Relaxed structures from a DFT study of chain-C6 adsorbed on Al/Sc-terminated Al3Sc(111)

They can include metastable forms and reference structures, such as a clean host or a free molecule. Learned potentials proposed many of the starting structures, and made any amorphous part.

A slab (Al48C6Sc16), relaxed in rev-vdW-DF2 with the first 32 atoms held:
70
Lattice="11.5808 0 0 -5.7904 10.0292 0 0 0 22.5" pbc="T T F"
Sc 0 0 6
Al 2.895 0 6
Sc 5.79 0 6
Al 8.686 0 6
Al -1.448 2.507 6
Al 1.448 2.507 6
Al 4.343 2.507 6
Al 7.238 2.507 6
Sc -2.895 5.015 6
Al 0 5.015 6
Sc 2.895 5.015 6
Al 5.79 5.015 6
Al -4.343 7.522 6
Al -1.448 7.522 6
Al 1.448 7.522 6
Al 4.343 7.522 6
Al 1.448 0.836 8.364
Al 4.343 0.836 8.364
Al 7.238 0.836 8.364
Al 10.133 0.836 8.364
Sc 0 3.343 8.364
Al 2.895 3.343 8.364
Sc 5.79 3.343 8.364
Al 8.686 3.343 8.364
Al -1.448 5.85 8.364
Al 1.448 5.85 8.364
Al 4.343 5.85 8.364
Al 7.238 5.85 8.364
Sc -2.895 8.358 8.364
Al 0 8.358 8.364
Sc 2.895 8.358 8.364
Al 5.79 8.358 8.364
Al -0.003 1.683 10.716
Sc 2.874 1.684 10.714
Al 5.762 1.691 10.696
Al 7.21 4.146 10.733
Al 1.436 4.176 10.716
Al 4.367 4.157 10.735
Al -2.88 6.727 10.733
Al -4.311 9.184 10.735
Al -1.478 9.209 10.695
Sc 8.686 1.684 10.812
Al -1.387 4.144 10.753
Sc -0.01 6.679 10.812
Al 2.904 6.714 10.759
Sc 5.816 6.672 10.837
Al 1.479 9.176 10.77
Al 4.323 9.172 10.759
Sc 5.756 0.02 12.997
Sc 2.894 5.022 12.992
Sc 8.683 5.017 12.993
Sc 5.784 10.027 12.992
Al 2.87 0.048 13.203
Al 7.063 2.404 13.159
Al 1.403 2.533 13.191
Al 4.289 2.506 13.203
Al -1.446 7.726 13.158
Al 4.298 7.548 13.347
Al 1.461 7.559 13.312
Al 2.87 10 13.312
Al 10.196 2.334 13.399
Al 0.182 5.047 13.399
Al 5.618 4.992 13.391
Al -4.409 7.683 13.391
C 6.992 4.133 14.501
C -2.978 6.923 14.501
C -2.035 3.667 14.737
C -1.298 4.944 14.737
C 8.169 3.764 14.859
C -2.07 6.088 14.859

A slab (Al48C6Sc16), relaxed in rev-vdW-DF2 with the first 32 atoms held:
70
Lattice="11.5808 0 0 -5.7904 10.0292 0 0 0 22.5" pbc="T T F"
Sc 0 0 6
Al 2.895 0 6
Sc 5.79 0 6
Al 8.686 0 6
Al -1.448 2.507 6
Al 1.448 2.507 6
Al 4.343 2.507 6
Al 7.238 2.507 6
Sc -2.895 5.015 6
Al 0 5.015 6
Sc 2.895 5.015 6
Al 5.79 5.015 6
Al -4.343 7.522 6
Al -1.448 7.522 6
Al 1.448 7.522 6
Al 4.343 7.522 6
Al 1.448 0.836 8.364
Al 4.343 0.836 8.364
Al 7.238 0.836 8.364
Al 10.133 0.836 8.364
Sc 0 3.343 8.364
Al 2.895 3.343 8.364
Sc 5.79 3.343 8.364
Al 8.686 3.343 8.364
Al -1.448 5.85 8.364
Al 1.448 5.85 8.364
Al 4.343 5.85 8.364
Al 7.238 5.85 8.364
Sc -2.895 8.358 8.364
Al 0 8.358 8.364
Sc 2.895 8.358 8.364
Al 5.79 8.358 8.364
Al -0.008 1.692 10.712
Al 5.773 1.682 10.698
Al 1.426 4.175 10.711
Al 4.351 4.163 10.727
Al 2.903 6.716 10.741
Al -4.325 9.194 10.726
Al -1.466 9.203 10.698
Al 1.482 9.174 10.733
Al 4.321 9.172 10.74
Sc 2.88 1.68 10.801
Sc 8.692 1.665 10.758
Al 7.191 4.146 10.815
Al -1.411 4.157 10.782
Al -2.89 6.743 10.815
Sc 0.009 6.684 10.758
Sc 5.798 6.682 10.8
Sc -0.017 0.035 12.982
Sc 5.785 0.002 12.981
Sc 2.856 5.012 12.983
Sc -2.88 5.006 13.062
Al 7.175 2.34 13.19
Al 4.298 7.548 13.242
Al 1.498 7.558 13.229
Al -1.333 7.659 13.19
Al -2.899 9.995 13.25
Al 2.89 9.969 13.23
Al 4.369 2.528 13.251
Al 1.367 2.555 13.284
Al 10.15 2.397 13.431
Al 5.593 4.983 13.391
Al 0.104 5.057 13.431
Al -4.415 7.709 13.392
C 8.687 3.091 14.579
C -1.228 5.976 14.58
C 7.047 5.111 14.76
C 7.782 6.385 14.76
C 7.806 3.965 14.918
C -2.426 6.301 14.918

A slab (Al48C6Sc16), relaxed in rev-vdW-DF2 with the first 32 atoms held:
70
Lattice="11.5808 0 0 -5.7904 10.0292 0 0 0 22.5" pbc="T T F"
Sc 0 0 6
Al 2.895 0 6
Sc 5.79 0 6
Al 8.686 0 6
Al -1.448 2.507 6
Al 1.448 2.507 6
Al 4.343 2.507 6
Al 7.238 2.507 6
Sc -2.895 5.015 6
Al 0 5.015 6
Sc 2.895 5.015 6
Al 5.79 5.015 6
Al -4.343 7.522 6
Al -1.448 7.522 6
Al 1.448 7.522 6
Al 4.343 7.522 6
Al 1.448 0.836 8.364
Al 4.343 0.836 8.364
Al 7.238 0.836 8.364
Al 10.133 0.836 8.364
Sc 0 3.343 8.364
Al 2.895 3.343 8.364
Sc 5.79 3.343 8.364
Al 8.686 3.343 8.364
Al -1.448 5.85 8.364
Al 1.448 5.85 8.364
Al 4.343 5.85 8.364
Al 7.238 5.85 8.364
Sc -2.895 8.358 8.364
Al 0 8.358 8.364
Sc 2.895 8.358 8.364
Al 5.79 8.358 8.364
Al 5.813 1.635 10.744
Al -0.005 1.7 10.727
Sc 2.898 1.68 10.746
Sc 8.695 1.69 10.716
Al -1.428 4.168 10.731
Al 4.35 4.197 10.725
Al -2.899 6.722 10.73
Sc 0.013 6.68 10.718
Al 2.904 6.696 10.738
Sc 5.794 6.715 10.743
Al -4.333 9.196 10.743
Al 1.433 4.158 10.769
Al 7.193 4.158 10.772
Al 4.293 9.186 10.77
Al -1.473 9.171 10.871
Al 1.454 9.185 10.855
Sc 11.562 0.021 13.02
Sc -2.886 5.027 13.008
Al 4.495 2.631 13.058
Al -0.044 5 13.095
Sc 2.905 4.994 13.112
Al 2.796 0.045 13.229
Al 8.714 0.026 13.214
Al 1.353 2.525 13.224
Al 7.268 2.58 13.235
Al 5.857 5.075 13.217
Al -1.466 7.423 13.246
Sc 5.73 0.044 13.329
Al -1.418 2.546 13.258
Al 1.546 7.489 13.346
Al -4.27 7.588 13.259
Al 4.329 7.561 13.258
C 2.97 3.245 14.432
C 0.064 8.001 14.511
C 3.989 0.94 14.924
C 3.48 2.194 15.011
C -0.421 8.966 15.287
C 4.824 0.064 15.574

A slab (Al48C6Sc16), relaxed in rev-vdW-DF2 with the first 32 atoms held:
70
Lattice="11.5808 0 0 -5.7904 10.0292 0 0 0 22.5" pbc="T T F"
Sc 0 0 6
Al 2.895 0 6
Sc 5.79 0 6
Al 8.686 0 6
Al -1.448 2.507 6
Al 1.448 2.507 6
Al 4.343 2.507 6
Al 7.238 2.507 6
Sc -2.895 5.015 6
Al 0 5.015 6
Sc 2.895 5.015 6
Al 5.79 5.015 6
Al -4.343 7.522 6
Al -1.448 7.522 6
Al 1.448 7.522 6
Al 4.343 7.522 6
Al 1.448 0.836 8.364
Al 4.343 0.836 8.364
Al 7.238 0.836 8.364
Al 10.133 0.836 8.364
Sc 0 3.343 8.364
Al 2.895 3.343 8.364
Sc 5.79 3.343 8.364
Al 8.686 3.343 8.364
Al -1.448 5.85 8.364
Al 1.448 5.85 8.364
Al 4.343 5.85 8.364
Al 7.238 5.85 8.364
Sc -2.895 8.358 8.364
Al 0 8.358 8.364
Sc 2.895 8.358 8.364
Al 5.79 8.358 8.364
Al 0.005 1.704 10.735
Sc 2.909 1.682 10.719
Sc 8.701 1.688 10.693
Al -1.432 4.166 10.732
Al -2.913 6.694 10.741
Al 2.914 6.671 10.699
Al 1.441 9.223 10.723
Al 5.807 1.684 10.791
Al 7.208 4.144 10.756
Al 1.424 4.167 10.758
Al 4.375 4.16 10.794
Sc -0.005 6.678 10.773
Sc 5.794 6.667 10.778
Al -4.308 9.172 10.753
Al -1.476 9.185 10.822
Al 4.313 9.186 10.765
Sc 0.022 0.018 13.023
Sc -2.888 5.011 13.021
Al 1.619 7.683 13.008
Al 1.36 2.486 13.051
Sc 2.845 5.084 13.149
Al 4.35 7.65 13.142
Al 2.877 0.026 13.242
Al 8.761 0.074 13.216
Al 7.287 2.494 13.206
Sc 0.023 9.97 13.18
Al 4.394 2.405 13.34
Al -1.418 2.542 13.254
Al -0.063 4.949 13.335
Al -4.301 7.529 13.318
Al -1.525 7.508 13.281
Al 5.899 4.989 13.476
C 4.454 4.043 14.482
C 0.144 8.122 14.452
C 1.213 5.796 14.886
C 0.714 7.069 14.963
C 3.41 4.518 15.209
C 2.309 5.134 15.398

A slab (Al48C6Sc16), relaxed in rev-vdW-DF2 with the first 32 atoms held:
70
Lattice="11.5808 0 0 -5.7904 10.0292 0 0 0 22.5" pbc="T T F"
Sc 0 0 6
Al 2.895 0 6
Sc 5.79 0 6
Al 8.686 0 6
Al -1.448 2.507 6
Al 1.448 2.507 6
Al 4.343 2.507 6
Al 7.238 2.507 6
Sc -2.895 5.015 6
Al 0 5.015 6
Sc 2.895 5.015 6
Al 5.79 5.015 6
Al -4.343 7.522 6
Al -1.448 7.522 6
Al 1.448 7.522 6
Al 4.343 7.522 6
Al 1.448 0.836 8.364
Al 4.343 0.836 8.364
Al 7.238 0.836 8.364
Al 10.133 0.836 8.364
Sc 0 3.343 8.364
Al 2.895 3.343 8.364
Sc 5.79 3.343 8.364
Al 8.686 3.343 8.364
Al -1.448 5.85 8.364
Al 1.448 5.85 8.364
Al 4.343 5.85 8.364
Al 7.238 5.85 8.364
Sc -2.895 8.358 8.364
Al 0 8.358 8.364
Sc 2.895 8.358 8.364
Al 5.79 8.358 8.364
Al 5.787 1.706 10.749
Sc 8.674 1.659 10.736
Al -1.442 4.168 10.735
Al 1.429 4.165 10.743
Al 4.335 4.167 10.745
Al 2.864 6.717 10.736
Sc 5.78 6.677 10.707
Al -1.469 9.171 10.727
Al 1.456 9.181 10.738
Al 0.017 1.711 10.785
Sc 2.906 1.658 10.778
Al 7.196 4.149 10.754
Al -2.905 6.714 10.756
Sc -0.007 6.677 10.792
Al -4.321 9.192 10.795
Al 4.291 9.188 10.761
Sc 5.731 0.028 13.017
Sc 8.676 5.023 13.031
Al 4.526 7.36 13.016
Al -1.481 2.606 13.063
Sc 2.859 5.098 13.117
Al -4.285 7.5 13.137
Al 4.354 2.56 13.194
Al -0.037 4.936 13.202
Al 5.825 4.901 13.176
Sc 5.728 10.014 13.157
Al 8.505 0.124 13.349
Al 7.174 2.53 13.272
Al -1.516 7.587 13.283
Al 1.296 7.608 13.266
Al 1.476 2.61 13.39
Al 2.924 0.032 13.508
C 2.997 6.984 14.356
C 1.526 0.994 14.568
C 3.587 8.046 14.838
C 4.008 9.356 14.829
C 0.447 0.531 15.249
C 5.098 10.004 15.374
